Relaxed structures from a DFT study of interstitial O at the Lomer edge dislocation in Si (Fd-3m)

They can include metastable forms and reference structures, such as a clean host or a free molecule. Learned potentials proposed many of the starting structures, and made any amorphous part.

The defect in the dipole's cell (OSi560), relaxed in r2SCAN:
561
Lattice="19.118 -19.3038 -1.9265 19.1181 19.3038 1.9234 0 0 15.3992" pbc="T T T"
Si 19.219 -17.245 -0.005
Si 21.231 -15.862 -0.004
Si 17.414 -15.833 -0.006
Si 15.898 -11.679 -0.002
Si 19.632 -11.738 -0.002
Si 23.473 -11.728 -0.003
Si 12.126 -11.563 -0.001
Si 25.451 -10.362 -0.002
Si 14.049 -10.298 -0.002
Si 17.786 -10.319 -0.002
Si 21.553 -10.343 -0.003
Si 8.274 -6.477 -0.001
Si 12.113 -6.476 -0.002
Si 15.822 -6.315 -0.002
Si 19.525 -6.196 -0.003
Si 23.389 -6.168 -0.005
Si 27.35 -6.023 0
Si 31.274 -6.023 0
Si 10.193 -5.241 -0.001
Si 6.492 -5.027 -0.001
Si 13.895 -5.027 -0.002
Si 17.572 -4.818 -0.003
Si 21.387 -4.807 -0.004
Si 25.277 -4.742 -0.006
Si 33.347 -4.743 -0.006
Si 29.312 -4.551 0.008
Si 9.003 -1.247 -0.002
Si 11.384 -1.247 -0.001
Si 5.417 -0.766 -0.001
Si 14.97 -0.766 -0.002
Si 1.55 -0.709 -0.001
Si 18.838 -0.709 -0.002
Si 22.708 -0.664 -0.003
Si 35.916 -0.664 -0.004
Si 26.649 -0.539 -0.002
Si 31.976 -0.539 -0.003
Si 18.903 -18.591 1.923
Si 17.59 -14.481 1.923
Si 21.404 -14.493 1.923
Si 19.539 -13.104 1.923
Si 23.402 -13.131 1.922
Si 15.834 -12.99 1.924
Si 10.194 -9.017 1.924
Si 14.048 -9.015 1.924
Si 17.783 -8.984 1.923
Si 21.551 -8.953 1.923
Si 25.449 -8.927 1.923
Si 29.312 -8.917 1.923
Si 8.262 -7.752 1.924
Si 12.125 -7.751 1.924
Si 15.891 -7.626 1.923
Si 19.625 -7.561 1.923
Si 23.467 -7.566 1.922
Si 27.375 -7.473 1.923
Si 10.193 -3.996 1.924
Si 6.585 -3.726 1.923
Si 13.802 -3.726 1.923
Si 17.379 -3.462 1.922
Si 21.2 -3.438 1.92
Si 25.145 -3.347 1.915
Si 33.48 -3.348 1.916
Si 29.313 -3.083 1.938
Si 8.505 -2.48 1.923
Si 11.881 -2.481 1.924
Si 4.993 -2.099 1.925
Si 15.393 -2.099 1.923
Si 19.183 -2.052 1.923
Si 23.034 -2.018 1.922
Si 35.589 -2.018 1.921
Si 27.019 -1.885 1.926
Si 31.606 -1.885 1.925
Si 7.944 1.896 1.923
Si 12.442 1.896 1.923
Si 3.951 2.023 1.923
Si 16.437 2.023 1.922
Si 20.287 2.058 1.92
Si 24.072 2.111 1.913
Si 34.553 2.112 1.912
Si 27.579 2.477 1.907
Si 31.045 2.477 1.908
Si 10.193 3.114 1.923
Si 6.052 3.346 1.923
Si 14.334 3.346 1.923
Si 18.275 3.442 1.922
Si 22.092 3.47 1.919
Si 25.671 3.737 1.914
Si 32.953 3.737 1.914
Si 8.259 7.49 1.924
Si 12.129 7.49 1.924
Si 16.032 7.574 1.924
Si 19.874 7.565 1.923
Si 23.608 7.624 1.922
Si 27.38 7.74 1.923
Si 10.194 8.935 1.924
Si 14.055 8.941 1.924
Si 17.952 8.959 1.924
Si 21.72 8.985 1.923
Si 25.456 9.005 1.922
Si 29.312 9.005 1.923
Si 23.683 12.989 1.922
Si 16.118 13.135 1.921
Si 19.98 13.107 1.922
Si 18.119 14.496 1.922
Si 21.933 14.485 1.922
Si 29.312 3.948 1.954
Si 21.23 -15.862 3.849
Si 15.898 -11.679 3.849
Si 19.632 -11.738 3.848
Si 23.473 -11.728 3.848
Si 12.126 -11.563 3.848
Si 25.45 -10.362 3.848
Si 14.049 -10.298 3.849
Si 17.786 -10.318 3.849
Si 21.553 -10.343 3.848
Si 8.274 -6.476 3.849
Si 12.113 -6.476 3.849
Si 15.822 -6.314 3.849
Si 19.526 -6.194 3.848
Si 23.391 -6.164 3.847
Si 27.348 -6.024 3.847
Si 31.276 -6.025 3.847
Si 10.193 -5.241 3.849
Si 6.492 -5.027 3.849
Si 13.895 -5.027 3.849
Si 17.572 -4.817 3.848
Si 21.387 -4.804 3.848
Si 25.28 -4.735 3.847
Si 33.344 -4.736 3.848
Si 29.312 -4.56 3.847
Si 9.004 -1.249 3.849
Si 11.383 -1.25 3.849
Si 5.428 -0.768 3.85
Si 14.958 -0.767 3.848
Si 1.58 -0.713 3.85
Si 18.807 -0.713 3.849
Si 22.63 -0.677 3.848
Si 35.994 -0.677 3.847
Si 26.429 -0.59 3.848
Si 32.195 -0.59 3.847
Si 7.556 0.545 3.849
Si 12.831 0.546 3.849
O 29.312 0.518 3.848
Si 3.628 0.669 3.85
Si 16.758 0.67 3.848
Si 20.602 0.713 3.848
Si 24.396 0.777 3.848
Si 34.228 0.777 3.847
Si 27.811 1.202 3.847
Si 30.813 1.202 3.848
Si 10.193 4.576 3.849
Si 6.175 4.744 3.849
Si 14.212 4.744 3.849
Si 18.102 4.811 3.849
Si 21.916 4.822 3.848
Si 25.597 5.026 3.848
Si 33.027 5.026 3.847
Si 29.312 5.233 3.848
Si 8.234 6.042 3.849
Si 12.153 6.041 3.849
Si 16.103 6.172 3.849
Si 19.966 6.199 3.849
Si 23.671 6.313 3.848
Si 27.389 6.465 3.848
Si 31.235 6.466 3.847
Si 17.955 10.349 3.849
Si 21.722 10.32 3.848
Si 25.457 10.289 3.848
Si 14.056 10.377 3.849
Si 16.039 11.737 3.849
Si 19.879 11.742 3.848
Si 23.614 11.677 3.848
Si 12.131 11.83 3.85
Si 22.126 15.841 3.847
Si 18.305 15.866 3.846
Si 20.322 17.251 3.848
Si 19.219 -17.245 3.851
Si 17.414 -15.833 3.852
Si 29.312 3.948 5.741
Si 18.861 -18.59 5.774
Si 17.592 -14.48 5.777
Si 21.404 -14.492 5.774
Si 19.541 -13.102 5.775
Si 23.402 -13.131 5.773
Si 15.838 -12.987 5.778
Si 10.194 -9.017 5.773
Si 14.048 -9.014 5.773
Si 17.783 -8.984 5.774
Si 21.551 -8.953 5.773
Si 25.449 -8.927 5.772
Si 29.312 -8.917 5.772
Si 8.263 -7.752 5.774
Si 12.124 -7.751 5.773
Si 15.891 -7.626 5.774
Si 19.625 -7.561 5.773
Si 23.467 -7.566 5.773
Si 27.375 -7.473 5.772
Si 10.193 -3.996 5.774
Si 6.586 -3.727 5.775
Si 13.802 -3.727 5.774
Si 17.378 -3.463 5.774
Si 21.2 -3.438 5.775
Si 25.145 -3.347 5.779
Si 33.48 -3.347 5.779
Si 29.313 -3.083 5.757
Si 8.505 -2.481 5.774
Si 11.881 -2.481 5.775
Si 4.993 -2.1 5.775
Si 15.393 -2.099 5.773
Si 19.183 -2.053 5.774
Si 23.034 -2.018 5.773
Si 35.59 -2.017 5.773
Si 27.019 -1.885 5.769
Si 31.606 -1.885 5.769
Si 7.944 1.896 5.775
Si 12.442 1.896 5.774
Si 3.951 2.023 5.776
Si 16.437 2.023 5.775
Si 20.287 2.058 5.776
Si 24.072 2.112 5.783
Si 34.553 2.112 5.782
Si 27.579 2.478 5.786
Si 31.045 2.477 5.787
Si 10.193 3.114 5.775
Si 6.052 3.346 5.774
Si 14.334 3.346 5.775
Si 18.275 3.442 5.775
Si 22.092 3.47 5.778
Si 25.671 3.737 5.782
Si 32.953 3.737 5.781
Si 8.259 7.49 5.774
Si 12.129 7.49 5.774
Si 16.032 7.574 5.774
Si 19.874 7.566 5.774
Si 23.608 7.624 5.774
Si 27.38 7.74 5.772
Si 10.194 8.935 5.774
Si 14.055 8.941 5.774
Si 17.952 8.959 5.774
Si 21.72 8.986 5.773
Si 25.456 9.005 5.773
Si 29.312 9.006 5.771
Si 23.683 12.99 5.773
Si 16.115 13.139 5.774
Si 19.979 13.109 5.774
Si 18.118 14.5 5.774
Si 21.933 14.486 5.773
Si 19.206 -17.247 7.699
Si 21.222 -15.864 7.698
Si 17.397 -15.84 7.698
Si 15.898 -11.678 7.702
Si 19.633 -11.737 7.699
Si 23.473 -11.728 7.698
Si 12.122 -11.569 7.693
Si 25.451 -10.362 7.697
Si 14.045 -10.302 7.696
Si 17.786 -10.317 7.7
Si 21.554 -10.342 7.698
Si 8.274 -6.478 7.7
Si 12.113 -6.477 7.699
Si 15.821 -6.316 7.7
Si 19.525 -6.195 7.699
Si 23.389 -6.168 7.7
Si 27.35 -6.022 7.694
Si 31.274 -6.023 7.694
Si 10.193 -5.242 7.699
Si 6.492 -5.027 7.7
Si 13.895 -5.027 7.699
Si 17.571 -4.819 7.699
Si 21.387 -4.807 7.699
Si 25.277 -4.742 7.701
Si 33.347 -4.742 7.701
Si 29.312 -4.551 7.687
Si 9.003 -1.247 7.699
Si 11.384 -1.247 7.699
Si 5.417 -0.766 7.7
Si 14.969 -0.766 7.699
Si 1.55 -0.709 7.7
Si 18.838 -0.709 7.699
Si 22.708 -0.664 7.698
Si 35.916 -0.664 7.697
Si 26.649 -0.539 7.697
Si 31.976 -0.539 7.697
Si 7.55 0.545 7.699
Si 12.836 0.545 7.699
Si 3.612 0.669 7.7
Si 16.775 0.67 7.699
Si 20.645 0.714 7.699
Si 24.515 0.771 7.699
Si 34.11 0.772 7.698
Si 28.119 1.241 7.699
Si 30.505 1.24 7.7
Si 10.193 4.577 7.699
Si 6.175 4.745 7.699
Si 14.212 4.744 7.699
Si 18.102 4.812 7.7
Si 21.914 4.823 7.703
Si 25.593 5.032 7.705
Si 33.031 5.032 7.705
Si 29.312 5.205 7.673
Si 8.234 6.042 7.699
Si 12.153 6.042 7.699
Si 16.103 6.172 7.7
Si 19.965 6.201 7.701
Si 23.667 6.317 7.702
Si 27.397 6.456 7.691
Si 31.227 6.457 7.69
Si 17.955 10.349 7.699
Si 21.723 10.32 7.698
Si 25.457 10.289 7.698
Si 14.056 10.377 7.699
Si 16.039 11.737 7.699
Si 19.879 11.742 7.699
Si 23.614 11.677 7.698
Si 12.131 11.83 7.698
Si 22.127 15.84 7.7
Si 18.305 15.866 7.701
Si 20.322 17.251 7.698
Si 18.855 -18.592 9.623
Si 17.584 -14.484 9.622
Si 21.4 -14.493 9.622
Si 19.535 -13.106 9.622
Si 23.4 -13.131 9.622
Si 15.828 -12.995 9.623
Si 10.194 -9.02 9.624
Si 14.044 -9.02 9.624
Si 17.784 -8.982 9.624
Si 21.55 -8.953 9.623
Si 25.45 -8.926 9.622
Si 29.312 -8.917 9.622
Si 8.263 -7.753 9.624
Si 12.124 -7.753 9.624
Si 15.888 -7.631 9.624
Si 19.626 -7.56 9.623
Si 23.466 -7.567 9.624
Si 27.376 -7.472 9.621
Si 10.193 -3.995 9.624
Si 6.584 -3.725 9.624
Si 13.803 -3.725 9.624
Si 17.383 -3.461 9.623
Si 21.209 -3.435 9.623
Si 25.156 -3.339 9.622
Si 33.468 -3.34 9.622
Si 29.312 -3.101 9.62
Si 8.505 -2.48 9.624
Si 11.882 -2.481 9.624
Si 4.99 -2.1 9.624
Si 15.397 -2.099 9.623
Si 19.191 -2.053 9.623
Si 23.048 -2.018 9.622
Si 35.575 -2.018 9.621
Si 27.051 -1.89 9.62
Si 31.574 -1.891 9.62
Si 7.942 1.896 9.624
Si 12.445 1.896 9.624
Si 3.944 2.023 9.625
Si 16.444 2.023 9.624
Si 20.3 2.057 9.624
Si 24.096 2.102 9.625
Si 34.528 2.103 9.623
Si 27.623 2.476 9.622
Si 31.001 2.475 9.623
Si 10.193 3.114 9.624
Si 6.048 3.346 9.624
Si 14.338 3.345 9.624
Si 18.283 3.44 9.624
Si 22.109 3.463 9.624
Si 25.699 3.72 9.622
Si 32.925 3.72 9.622
Si 29.312 3.99 9.619
Si 8.259 7.49 9.624
Si 12.129 7.49 9.624
Si 16.032 7.575 9.624
Si 19.874 7.566 9.625
Si 23.607 7.626 9.626
Si 27.384 7.735 9.617
Si 10.194 8.936 9.624
Si 14.055 8.942 9.624
Si 17.952 8.96 9.625
Si 21.719 8.987 9.625
Si 25.46 9.001 9.62
Si 29.312 9.005 9.621
Si 23.684 12.988 9.624
Si 16.117 13.135 9.627
Si 19.98 13.108 9.624
Si 18.118 14.497 9.625
Si 21.933 14.484 9.624
Si 19.206 -17.247 11.547
Si 21.222 -15.864 11.547
Si 17.397 -15.84 11.547
Si 15.898 -11.678 11.544
Si 19.632 -11.738 11.546
Si 23.473 -11.728 11.546
Si 25.451 -10.361 11.547
Si 17.786 -10.318 11.546
Si 21.552 -10.345 11.546
Si 8.274 -6.477 11.549
Si 12.113 -6.477 11.548
Si 15.822 -6.315 11.547
Si 19.527 -6.194 11.548
Si 23.393 -6.163 11.547
Si 27.35 -6.025 11.547
Si 31.275 -6.026 11.547
Si 10.193 -5.242 11.549
Si 6.492 -5.027 11.549
Si 13.895 -5.027 11.548
Si 17.573 -4.818 11.547
Si 21.39 -4.805 11.548
Si 25.284 -4.734 11.547
Si 33.34 -4.735 11.547
Si 29.312 -4.561 11.547
Si 9.003 -1.246 11.548
Si 11.384 -1.247 11.549
Si 5.414 -0.767 11.549
Si 14.972 -0.766 11.548
Si 1.546 -0.709 11.549
Si 18.842 -0.709 11.548
Si 22.715 -0.666 11.548
Si 35.909 -0.665 11.547
Si 26.659 -0.542 11.547
Si 31.966 -0.542 11.547
Si 7.548 0.545 11.549
Si 12.838 0.545 11.548
Si 3.609 0.669 11.549
Si 16.778 0.669 11.548
Si 20.65 0.712 11.548
Si 24.523 0.767 11.548
Si 34.102 0.768 11.546
Si 28.12 1.243 11.546
Si 30.504 1.243 11.547
Si 10.193 4.577 11.549
Si 6.173 4.744 11.548
Si 14.214 4.744 11.549
Si 18.105 4.811 11.548
Si 21.922 4.819 11.548
Si 25.607 5.021 11.547
Si 33.017 5.021 11.547
Si 29.312 5.234 11.547
Si 8.233 6.042 11.549
Si 12.154 6.041 11.549
Si 16.105 6.172 11.549
Si 19.971 6.197 11.548
Si 23.678 6.308 11.547
Si 27.392 6.467 11.547
Si 31.233 6.468 11.546
Si 17.955 10.349 11.55
Si 21.722 10.322 11.548
Si 25.461 10.283 11.548
Si 14.055 10.378 11.548
Si 19.879 11.743 11.549
Si 23.618 11.673 11.548
Si 12.129 11.832 11.547
Si 22.122 15.842 11.548
Si 18.297 15.869 11.548
Si 20.314 17.251 11.548
Si 12.121 -11.569 11.554
Si 14.045 -10.303 11.551
Si 16.039 11.736 11.551
Si 18.861 -18.59 13.472
Si 17.592 -14.48 13.468
Si 21.404 -14.492 13.471
Si 19.54 -13.103 13.471
Si 23.402 -13.131 13.471
Si 15.838 -12.987 13.469
Si 10.194 -9.018 13.474
Si 14.048 -9.015 13.473
Si 17.783 -8.985 13.472
Si 21.55 -8.955 13.47
Si 25.45 -8.926 13.472
Si 29.312 -8.917 13.472
Si 8.263 -7.752 13.474
Si 12.124 -7.752 13.473
Si 15.891 -7.627 13.472
Si 19.625 -7.562 13.471
Si 23.466 -7.568 13.47
Si 27.376 -7.472 13.473
Si 10.193 -3.995 13.473
Si 6.584 -3.725 13.473
Si 13.803 -3.725 13.473
Si 17.383 -3.462 13.472
Si 21.209 -3.435 13.472
Si 25.156 -3.339 13.472
Si 33.468 -3.34 13.473
Si 29.312 -3.101 13.475
Si 8.505 -2.48 13.473
Si 11.882 -2.481 13.473
Si 4.99 -2.1 13.474
Si 15.397 -2.099 13.472
Si 19.191 -2.053 13.472
Si 23.048 -2.018 13.473
Si 35.575 -2.018 13.472
Si 27.051 -1.89 13.474
Si 31.574 -1.891 13.474
Si 7.942 1.896 13.473
Si 12.445 1.896 13.473
Si 3.944 2.023 13.473
Si 16.444 2.023 13.472
Si 20.3 2.057 13.472
Si 24.096 2.102 13.471
Si 34.528 2.103 13.469
Si 27.624 2.476 13.471
Si 31.001 2.475 13.472
Si 10.193 3.114 13.473
Si 6.048 3.346 13.473
Si 14.338 3.345 13.473
Si 18.283 3.44 13.473
Si 22.109 3.463 13.472
Si 25.699 3.72 13.472
Si 32.925 3.72 13.472
Si 29.312 3.99 13.475
Si 8.259 7.49 13.473
Si 12.128 7.49 13.473
Si 16.032 7.575 13.473
Si 19.874 7.565 13.471
Si 23.608 7.625 13.469
Si 27.384 7.734 13.478
Si 10.194 8.936 13.473
Si 14.054 8.942 13.473
Si 17.953 8.958 13.473
Si 21.72 8.986 13.47
Si 25.46 9 13.475
Si 29.312 9.005 13.473
Si 23.683 12.989 13.471
Si 16.113 13.14 13.474
Si 19.977 13.11 13.473
Si 18.115 14.499 13.473
Si 21.932 14.485 13.472
Si 7.55 0.545 15.398
Si 12.836 0.545 15.398
Si 3.612 0.669 15.398
Si 16.775 0.67 15.397
Si 20.645 0.714 15.396
Si 24.515 0.771 15.396
Si 34.11 0.772 15.395
Si 28.119 1.241 15.394
Si 30.505 1.24 15.395
Si 10.193 4.577 15.398
Si 6.175 4.745 15.398
Si 14.212 4.744 15.398
Si 18.102 4.812 15.397
Si 21.915 4.823 15.394
Si 25.593 5.032 15.39
Si 33.031 5.032 15.389
Si 29.312 5.205 15.421
Si 8.234 6.042 15.398
Si 12.153 6.042 15.398
Si 16.102 6.172 15.398
Si 19.966 6.2 15.396
Si 23.668 6.316 15.393
Si 27.397 6.456 15.404
Si 31.227 6.456 15.404
Si 17.956 10.348 15.397
Si 21.723 10.319 15.396
Si 25.457 10.289 15.397
Si 14.055 10.377 15.399
Si 16.04 11.735 15.396
Si 19.88 11.741 15.397
Si 23.615 11.677 15.396
Si 12.129 11.832 15.4
Si 22.122 15.841 15.397
Si 18.296 15.869 15.398
Si 20.314 17.25 15.397
